Relaxed structures: Si0.5Ge0.5/Ge on Si0.6875Ge0.3125(001)

Each layer is strained to the substrate's lattice, and an alloy is one quasirandom cell.

Bulk Si0.5Ge0.5, strained in its (001) plane (Si0.5Ge0.5), relaxed in r2SCAN+rVV10:
{"group": "P2", "cell": {"a": 7.778, "b": 11.116, "c": 7.778, "beta": 90.0}, "sites": [["Ge", "1b", 0, 0.4372, 0.5], ["Ge", "1b", 0, 0.9324, 0.5], ["Ge", "1d", 0.5, 0.4425, 0.5], ["Ge", "1d", 0.5, 0.9377, 0.5], ["Ge", "2e", 0.0039, 0.5645, 0.246], ["Ge", "2e", 0.004, 0.0604, 0.7539], ["Ge", "2e", 0.2519, 0.3152, 0.9961], ["Ge", "2e", 0.2522, 0.3098, 0.504], ["Ge", "2e", 0.2538, 0.1851, 0.2479], ["Ge", "2e", 0.2539, 0.6899, 0.7519], ["Si", "1a", 0, 0.4375, 0], ["Si", "1a", 0, 0.9328, 0], ["Si", "1c", 0.5, 0.4422, 0], ["Si", "1c", 0.5, 0.9376, 0], ["Si", "2e", 0.2519, 0.8149, 0.0036], ["Si", "2e", 0.2522, 0.8101, 0.4964], ["Si", "2e", 0.2539, 0.1852, 0.7523], ["Si", "2e", 0.2539, 0.6898, 0.248], ["Si", "2e", 0.4964, 0.0606, 0.7538], ["Si", "2e", 0.4965, 0.5645, 0.2462]]}

A superlattice of the two layers (70 Ge and 26 Si atoms), relaxed in r2SCAN:
96
Lattice="7.7782 0 0 0 7.7782 0 0 0 33.9588" pbc="T T T"
Ge 0 0 0.737
Ge 3.889 0 0.718
Si 0 3.889 0.719
Si 3.889 3.889 0.703
Si 1.952 3.911 2.048
Si 5.826 3.867 2.048
Si 5.825 0.022 2.111
Si 1.953 7.756 2.111
Ge 1.969 1.961 3.448
Si 5.808 1.962 3.438
Si 1.97 5.816 3.438
Ge 5.809 5.817 3.448
Si 3.919 1.975 4.832
Ge 7.744 1.977 4.843
Ge 0.034 5.802 4.843
Si 3.86 5.803 4.832
Ge 3.889 0 6.192
Si 3.889 3.889 6.194
Ge 0 0 6.256
Si 0 3.889 6.254
Ge 1.961 3.858 7.611
Ge 5.818 3.92 7.611
Ge 1.963 0.032 7.672
Ge 5.815 7.746 7.672
Si 1.976 1.965 9.059
Ge 5.804 1.962 9.059
Ge 1.974 5.816 9.059
Si 5.802 5.814 9.059
Ge 0.032 1.978 10.447
Si 3.861 1.977 10.444
Si 3.917 5.801 10.444
Ge 7.746 5.8 10.447
Ge 3.889 0 11.803
Si 3.889 3.889 11.816
Ge 0 0 11.867
Si 0 3.889 11.873
Si 5.814 0.03 13.221
Si 1.961 3.919 13.185
Si 5.817 3.859 13.185
Si 1.964 7.748 13.221
Ge 1.979 1.951 14.561
Si 5.8 1.952 14.571
Si 1.979 5.826 14.571
Ge 5.799 5.827 14.561
Si 3.911 1.95 15.964
Ge 7.753 1.949 15.951
Ge 0.025 5.829 15.951
Si 3.867 5.828 15.964
Ge 3.889 0 17.347
Ge 0 0 17.389
Ge 0 3.889 17.399
Ge 3.889 3.889 17.357
Ge 1.954 0.006 18.816
Ge 1.954 3.883 18.822
Ge 5.824 3.895 18.822
Ge 5.824 7.772 18.816
Ge 1.951 1.943 20.268
Ge 5.828 1.943 20.257
Ge 1.95 5.835 20.257
Ge 5.827 5.835 20.268
Ge 3.892 1.944 21.712
Ge 7.776 1.944 21.701
Ge 0.003 5.834 21.701
Ge 3.886 5.835 21.712
Ge 0 0 23.147
Ge 0 3.889 23.147
Ge 3.889 0 23.154
Ge 3.889 3.889 23.154
Ge 1.943 0.001 24.594
Ge 5.835 -0.001 24.594
Ge 1.943 3.889 24.595
Ge 5.835 3.89 24.595
Ge 1.944 1.943 26.039
Ge 5.834 1.943 26.039
Ge 1.944 5.835 26.039
Ge 5.834 5.835 26.039
Ge 0 1.942 27.483
Ge 3.889 1.943 27.483
Ge 0 5.836 27.483
Ge 3.89 5.836 27.483
Ge 0 0 28.931
Ge 3.889 0 28.934
Ge 0 3.889 28.921
Ge 3.889 3.889 28.924
Ge 5.836 0.003 30.378
Ge 1.942 3.892 30.364
Ge 5.836 3.886 30.364
Ge 1.943 7.776 30.378
Ge 1.941 1.951 31.809
Ge 5.837 1.951 31.82
Ge 1.942 5.827 31.82
Ge 5.837 5.827 31.809
Ge 0.006 1.968 33.266
Ge 3.883 1.969 33.252
Ge 3.895 5.809 33.252
Ge 7.772 5.81 33.266
